Relaxed point defects in Ca7Ge9O24 (P1)

Each is one defect in a periodic cell, named by the atoms that it adds and removes. Nearby atoms may have rearranged, and its site needn't be the most stable one. Unless it was free, the lattice is the bulk crystal's, which may come from another functional.

One Ge vacancy (Ca14Ge17O48), relaxed in r2SCAN:
79
Lattice="-10.7409 -0.0029 -0.0612 3.4712 5.0444 -8.9043 10.6415 -0.0662 -17.8276" pbc="T T T"
O 3.943 4.125 -25.111
O 11.93 3.495 -23.83
Ca 9.661 4.449 -23.48
Ge 1.653 2.466 -22.318
O 7.445 4.287 -22.334
O 2.549 3.931 -21.575
O 10.767 3.031 -21.357
O 5.413 2.819 -21.226
Ge 4.29 4.239 -21.21
O 8.003 2.233 -20.674
Ge 9.675 2.426 -20.077
Ca 0.733 4.946 -20.049
O 4.516 4.817 -19.517
O 4.158 1.543 -19.002
Ge 2.462 1.933 -18.999
Ca 6.081 3.092 -18.909
O 9.843 3.687 -18.847
O 2.218 3.65 -18.575
O 7.178 1.177 -18.173
Ge -0.086 -0.054 -17.889
O 1.548 0.864 -17.933
Ge -1.918 4.963 -17.873
Ge 3.378 4.962 -17.805
O 7.76 3.591 -17.071
O 4.614 3.747 -17.033
O -0.935 1.243 -16.896
Ge 8.116 1.803 -16.844
O 4.85 0.899 -15.885
Ca 2.591 0.032 -15.684
Ge 4.29 2.551 -15.643
O 2.612 2.295 -15.455
O 7.659 1.3 -15.239
Ge -1.104 4.504 -14.684
Ca -0.935 0.681 -14.543
O -0.359 2.998 -14.387
O 5.172 3.364 -14.366
O -2.803 4.459 -14.267
O 1.183 0.285 -13.594
Ca 1.659 2.528 -13.493
Ca -3.634 2.494 -13.424
O 2.215 4.721 -13.196
O 6.149 0.572 -12.535
O -1.777 1.563 -12.371
Ca 4.361 4.357 -12.287
O 3.581 1.933 -12.225
Ge 4.467 0.443 -12.14
O -4.281 3.685 -11.558
O 0.837 2.646 -11.337
Ca 0.74 4.997 -11.227
Ge -0.873 2.389 -11.135
O -1.412 4.052 -10.94
O 4.087 -0.027 -10.408
Ca 2.605 1.869 -10.079
Ge -4.724 3.14 -9.967
O 4.271 3.625 -9.917
O -1.202 1.234 -9.731
O -4.396 1.351 -9.742
O 1.908 3.918 -8.911
Ca -1.894 5.023 -8.946
O -3.782 3.745 -8.643
O 1.204 1.353 -8.249
O 4.18 1.336 -7.964
Ca -2.728 1.815 -7.871
O -0.777 3.439 -7.763
Ge 0.904 3.053 -7.713
O -4.265 0.034 -7.458
O -1.05 0.251 -7.265
Ca 2.653 0.007 -6.685
Ge -6.309 2.543 -6.728
O -4.639 2.758 -6.135
Ge -0.889 0.776 -5.575
O -2.035 2.171 -5.565
O -7.384 1.959 -5.424
O 0.857 1.067 -5.197
O -4.071 0.695 -4.475
Ge -3.642 2.521 -4.497
Ca -6.289 0.57 -3.324
O -8.548 1.508 -2.926
O -0.573 0.835 -1.701
